Relaxed structures: Pnma CaTiO3(010) on Pnma CaSnO3(010)

1 cell of CaTiO3(010) on 1 of CaSnO3(010), with [001] along [001]; the film is strained by +4.4% and +2.8% in the plane and −1.7% along its normal. The learned potential PET-MAD placed the film on the substrate, for up to three pairs of terminations. DFT then relaxed up to 6 Å on each side of the interface, with the rest of the substrate held and the rest of the film rigid, and the same atoms of each slab alone.

The interface (20 Ca, 60 O, 10 Sn and 10 Ti atoms), relaxed in r2SCAN+rVV10:
100
Lattice="5.5101 0 0 0 5.6828 0 0 0 50.4" pbc="T T F"
O 3.768 1.106 6.846
O 4.495 3.949 6.845
Sn 5.419 0.029 7.257
Sn 2.847 2.871 7.256
O 1.173 1.613 7.595
O 1.582 4.454 7.596
Ca 2.654 0.288 9.128
Ca 0.101 3.129 9.128
O 3.332 2.624 9.21
O 4.933 5.465 9.211
O 1.091 1.69 10.714
O 1.663 4.531 10.716
Sn 2.755 2.835 11.169
Sn 0 5.676 11.17
O 3.842 1.141 11.593
O 4.423 3.982 11.593
O 0.57 0.218 13.138
Ca 5.433 2.535 13.138
O 2.185 3.059 13.138
Ca 2.832 5.377 13.138
O 3.842 1.141 14.684
O 4.423 3.982 14.684
Sn 0 0 15.11
Sn 2.755 2.841 15.11
O 1.087 1.7 15.535
O 1.668 4.542 15.535
Ca 2.678 0.306 17.081
O 3.325 2.624 17.081
Ca 0.077 3.147 17.081
O 4.94 5.465 17.081
O 1.087 1.7 18.627
O 1.668 4.542 18.627
Sn 0 0 19.052
Sn 2.755 2.841 19.052
O 3.842 1.141 19.478
O 4.423 3.982 19.478
O 0.577 0.221 21.017
Ca 5.43 2.535 21.023
O 2.178 3.062 21.017
Ca 2.835 5.377 21.024
O 3.842 1.137 22.567
O 4.423 3.978 22.565
Sn 2.745 2.837 22.977
Sn 0.009 5.678 22.977
O 1.074 1.708 23.413
O 1.68 4.549 23.413
O 3.264 2.634 24.95
O 5.001 5.473 24.95
Ca 2.692 0.303 24.991
Ca 0.063 3.143 24.992
O 1.131 1.559 26.501
O 1.623 4.401 26.504
Ti 5.461 0.148 26.796
Ti 2.804 2.99 26.796
O 3.952 1.16 27.111
O 4.313 4 27.114
Ca 0.022 2.786 28.677
O 2.342 2.776 28.661
O 0.41 5.626 28.663
Ca 2.73 5.638 28.677
O 4.314 1.577 30.242
O 3.945 4.423 30.242
Ti 2.783 2.581 30.526
Ti 5.47 5.426 30.526
O 1.627 1.154 30.824
O 1.125 3.995 30.825
O 5.084 0.07 32.385
Ca 0.014 2.459 32.403
O 3.208 2.91 32.378
Ca 2.689 5.284 32.391
O 1.622 1.154 33.935
O 1.128 3.986 33.93
Ti 2.766 2.594 34.229
Ti 5.469 5.444 34.239
O 4.327 1.588 34.554
O 3.938 4.439 34.557
Ca 2.755 0.13 36.145
O 2.33 2.652 36.123
O 0.45 5.467 36.13
Ca 5.438 2.993 36.154
O 4.359 1.516 37.679
O 3.956 4.413 37.688
Ti 2.618 2.715 38.02
Ti 5.379 5.618 37.96
O 1.624 1.134 38.31
O 1.184 3.924 38.31
Ca 5.502 2.51 39.807
O 3.21 2.873 39.845
Ca 2.691 5.327 39.806
O 5.075 0.025 39.85
O 1.577 1.054 41.418
O 1.177 3.891 41.412
Ti 5.503 0.074 41.779
Ti 2.746 2.907 41.776
O 4.381 1.563 42.053
O 3.879 4.405 42.052
Ca 2.639 0.289 43.318
Ca 0.108 3.135 43.317
O 2.325 2.567 43.557
O 0.426 5.406 43.557

The strained slab of Pnma CaTiO3(010) alone (10 Ca, 30 O and 10 Ti atoms), relaxed in r2SCAN+rVV10:
50
Lattice="5.5101 0 0 0 5.6828 0 0 0 30.24" pbc="T T F"
O 1.252 1.51 6.63
O 1.501 4.352 6.631
Ti 2.639 2.619 6.945
Ti 0.113 5.46 6.946
O 3.991 1.352 7.097
O 4.272 4.194 7.098
Ca 5.445 2.593 8.498
Ca 2.816 5.436 8.495
O 0.444 0.006 8.718
O 2.308 2.846 8.718
O 4.293 1.582 10.275
O 3.963 4.428 10.277
Ti 2.777 2.554 10.606
Ti 5.476 5.4 10.607
O 1.597 1.192 10.922
O 1.151 4.032 10.922
O 5.083 0.072 12.438
O 3.207 2.913 12.431
Ca 2.688 5.287 12.444
Ca 0.014 2.462 12.456
O 1.621 1.156 13.988
O 1.127 3.989 13.984
Ti 2.765 2.596 14.282
Ti 5.469 5.446 14.292
O 4.327 1.591 14.607
O 3.937 4.442 14.61
Ca 2.754 0.133 16.198
O 2.329 2.655 16.177
Ca 5.438 2.995 16.207
O 0.449 5.47 16.183
O 4.359 1.518 17.733
O 3.955 4.416 17.742
Ti 5.378 5.621 18.013
Ti 2.618 2.717 18.073
O 1.623 1.136 18.363
O 1.183 3.926 18.363
O 5.074 0.027 19.903
Ca 5.501 2.513 19.86
O 3.209 2.876 19.898
Ca 2.69 5.33 19.859
O 1.576 1.057 21.471
O 1.176 3.894 21.465
Ti 5.503 0.076 21.832
Ti 2.746 2.909 21.829
O 4.38 1.565 22.106
O 3.878 4.407 22.106
Ca 2.639 0.291 23.371
Ca 0.107 3.138 23.37
O 2.324 2.57 23.61
O 0.426 5.408 23.61

The interface (20 Ca, 60 O, 10 Sn and 10 Ti atoms), relaxed in r2SCAN+rVV10:
100
Lattice="5.5101 0 0 0 5.6828 0 0 0 50.4" pbc="T T F"
O 3.226 2.615 6.863
O 5.038 5.455 6.864
Ca 2.883 0.353 7.053
Ca 5.385 3.196 7.053
O 1.038 1.751 8.429
O 1.718 4.591 8.43
Sn 0.018 0.011 8.821
Sn 2.738 2.852 8.82
O 3.804 1.102 9.242
O 4.463 3.944 9.242
O 0.571 0.222 10.795
Ca 5.439 2.531 10.809
O 2.184 3.063 10.795
Ca 2.826 5.372 10.809
O 3.842 1.141 12.338
O 4.423 3.982 12.338
Sn 0 0 12.763
Sn 2.755 2.841 12.763
O 1.087 1.7 13.189
O 1.668 4.542 13.189
Ca 2.678 0.306 14.735
O 3.325 2.624 14.735
Ca 0.077 3.147 14.735
O 4.94 5.465 14.735
O 1.087 1.7 16.28
O 1.668 4.542 16.28
Sn 0 0 16.706
Sn 2.755 2.841 16.706
O 3.842 1.141 17.131
O 4.423 3.982 17.131
O 0.57 0.218 18.677
Ca 5.433 2.535 18.677
O 2.185 3.059 18.677
Ca 2.832 5.377 18.677
O 3.844 1.142 20.212
O 4.42 3.984 20.211
Sn 2.756 2.839 20.643
Sn 5.509 5.681 20.644
O 1.091 1.695 21.071
O 1.664 4.535 21.073
Ca 2.673 0.302 22.613
O 3.336 2.616 22.603
Ca 0.083 3.144 22.617
O 4.933 5.459 22.606
O 1.095 1.697 24.155
O 1.672 4.543 24.165
Sn 5.502 0.002 24.57
Sn 2.767 2.843 24.564
O 3.84 1.135 25.005
O 4.438 3.971 24.993
O 0.525 0.189 26.548
O 2.26 3.018 26.544
Ca 5.42 2.546 26.582
Ca 2.783 5.408 26.569
O 3.952 1.169 28.09
O 4.392 4.089 28.077
Ti 2.587 2.904 28.436
Ti 5.369 5.661 28.359
O 1.186 1.718 28.738
O 1.643 4.489 28.746
Ca 2.687 0.351 30.281
O 3.229 2.708 30.261
Ca 0.012 3.171 30.302
O 5.087 5.558 30.264
O 1.14 1.636 31.805
O 1.634 4.469 31.81
Ti 5.481 0.179 32.114
Ti 2.778 3.028 32.104
O 3.95 1.183 32.432
O 4.339 4.034 32.429
O 0.461 0.155 34.005
Ca 5.45 2.629 34.029
O 2.341 2.97 33.998
Ca 2.767 5.492 34.02
O 3.968 1.209 35.563
O 4.371 4.107 35.554
Ti 5.391 0.004 35.835
Ti 2.63 2.907 35.895
O 1.196 1.698 36.185
O 1.636 4.488 36.185
O 3.22 2.712 37.741
O 5.096 5.552 37.748
Ca 2.701 0.338 37.754
Ca 0.026 3.163 37.767
O 1.159 1.601 39.272
O 1.624 4.44 39.269
Ti 5.483 0.227 39.568
Ti 2.803 3.07 39.561
O 3.966 1.19 39.888
O 4.328 4.031 39.888
O 2.343 2.79 41.459
O 0.444 5.626 41.459
Ca 2.812 0.208 41.68
Ca 5.479 3.053 41.68
O 4.281 1.462 43.083
O 4.014 4.304 43.086
Ti 0.113 0.181 43.229
Ti 2.669 3.022 43.229
O 1.507 1.284 43.538
O 1.276 4.125 43.538

The strained slab of Pnma CaTiO3(010) alone (10 Ca, 30 O and 10 Ti atoms), relaxed in r2SCAN+rVV10:
50
Lattice="5.5101 0 0 0 5.6828 0 0 0 30.24" pbc="T T F"
O 0.452 0.211 6.634
O 2.321 3.053 6.633
Ca 0.119 2.481 6.876
Ca 2.653 5.323 6.876
O 3.883 1.202 8.125
O 4.4 4.043 8.126
Ti 2.761 2.706 8.408
Ti 0.012 5.546 8.41
O 1.18 1.734 8.787
O 1.594 4.574 8.788
O 3.225 2.725 10.336
O 5.062 5.571 10.336
Ca 2.72 0.328 10.408
Ca 0.045 3.163 10.411
O 1.141 1.633 11.874
O 1.635 4.466 11.879
Ti 5.483 0.176 12.183
Ti 2.779 3.026 12.173
O 3.951 1.181 12.501
O 4.341 4.031 12.498
O 0.463 0.153 14.074
Ca 5.452 2.627 14.098
O 2.343 2.967 14.068
Ca 2.768 5.489 14.089
O 3.969 1.206 15.633
O 4.373 4.104 15.624
Ti 5.392 0.002 15.904
Ti 2.632 2.905 15.964
O 1.197 1.696 16.254
O 1.638 4.486 16.254
Ca 2.702 0.336 17.823
O 3.221 2.709 17.81
Ca 0.028 3.16 17.836
O 5.097 5.55 17.817
O 1.161 1.598 19.341
O 1.626 4.437 19.338
Ti 5.485 0.224 19.637
Ti 2.804 3.068 19.63
O 3.967 1.187 19.957
O 4.329 4.029 19.957
O 2.345 2.787 21.528
O 0.445 5.623 21.528
Ca 2.813 0.205 21.749
Ca 5.48 3.05 21.75
O 4.282 1.459 23.152
O 4.015 4.302 23.155
Ti 0.114 0.179 23.298
Ti 2.671 3.019 23.298
O 1.509 1.282 23.608
O 1.278 4.122 23.607

The interface (20 Ca, 60 O, 10 Sn and 10 Ti atoms), relaxed in r2SCAN+rVV10:
100
Lattice="5.5101 0 0 0 5.6828 0 0 0 50.4" pbc="T T F"
O 3.226 2.615 6.885
O 5.038 5.455 6.887
Ca 2.883 0.353 7.075
Ca 5.385 3.196 7.075
O 1.038 1.751 8.451
O 1.718 4.591 8.452
Sn 0.018 0.011 8.843
Sn 2.738 2.852 8.842
O 3.804 1.102 9.264
O 4.463 3.944 9.264
O 0.571 0.222 10.818
Ca 5.439 2.531 10.831
O 2.184 3.063 10.817
Ca 2.826 5.372 10.831
O 3.842 1.141 12.36
O 4.423 3.982 12.36
Sn 0 0 12.786
Sn 2.755 2.841 12.786
O 1.087 1.7 13.211
O 1.668 4.542 13.211
Ca 2.678 0.306 14.757
O 3.325 2.624 14.757
Ca 0.077 3.147 14.757
O 4.94 5.465 14.757
O 1.087 1.7 16.303
O 1.668 4.542 16.303
Sn 0 0 16.728
Sn 2.755 2.841 16.728
O 3.842 1.141 17.154
O 4.423 3.982 17.154
O 0.57 0.218 18.7
Ca 5.433 2.535 18.7
O 2.185 3.059 18.7
Ca 2.832 5.377 18.7
O 3.842 1.144 20.249
O 4.423 3.985 20.249
Sn 5.507 0.004 20.668
Sn 2.758 2.846 20.668
O 1.086 1.708 21.052
O 1.669 4.549 21.053
Ca 2.667 0.312 22.596
Ca 0.088 3.152 22.596
O 3.362 2.611 22.652
O 4.902 5.452 22.651
O 1.129 1.619 23.976
O 1.626 4.461 23.976
Sn 0.048 0.044 24.58
Sn 2.705 2.886 24.581
O 3.642 0.978 25.029
O 4.622 3.819 25.029
O 1.736 2.713 26.441
O 1.017 5.555 26.44
Ti 2.778 0.628 26.794
Ti 5.485 3.47 26.795
O 4.412 2.127 27.247
O 3.852 4.968 27.246
Ca 0.013 0.552 28.588
O 2.305 1.013 28.601
Ca 2.739 3.392 28.587
O 0.449 3.857 28.601
O 4.051 2.421 30.217
O 4.211 5.258 30.216
Ti 2.771 0.671 30.49
Ti 5.485 3.517 30.49
O 1.241 2.208 30.794
O 1.511 5.051 30.798
O 3.21 1.016 32.335
Ca 2.691 3.39 32.348
O 5.086 3.859 32.342
Ca 0.016 0.565 32.361
O 1.13 2.092 33.888
O 1.624 4.942 33.893
Ti 2.768 0.7 34.186
Ti 5.472 3.549 34.197
O 3.94 2.545 34.514
O 4.329 5.377 34.511
O 2.332 0.758 36.081
Ca 5.441 1.099 36.111
O 0.452 3.573 36.087
Ca 2.757 3.919 36.102
O 3.958 2.519 37.646
O 4.362 5.304 37.637
Ti 5.381 3.724 37.917
Ti 2.621 0.821 37.977
O 1.186 2.03 38.268
O 1.626 4.922 38.267
Ca 5.504 0.616 39.764
O 3.212 0.979 39.802
Ca 2.693 3.433 39.763
O 5.077 3.813 39.808
O 1.179 1.997 41.37
O 1.579 4.843 41.376
Ti 2.748 1.013 41.734
Ti 5.506 3.863 41.737
O 3.881 2.511 42.01
O 4.383 5.351 42.011
Ca 0.11 1.241 43.274
Ca 2.642 4.077 43.275
O 2.327 0.673 43.514
O 0.428 3.511 43.515
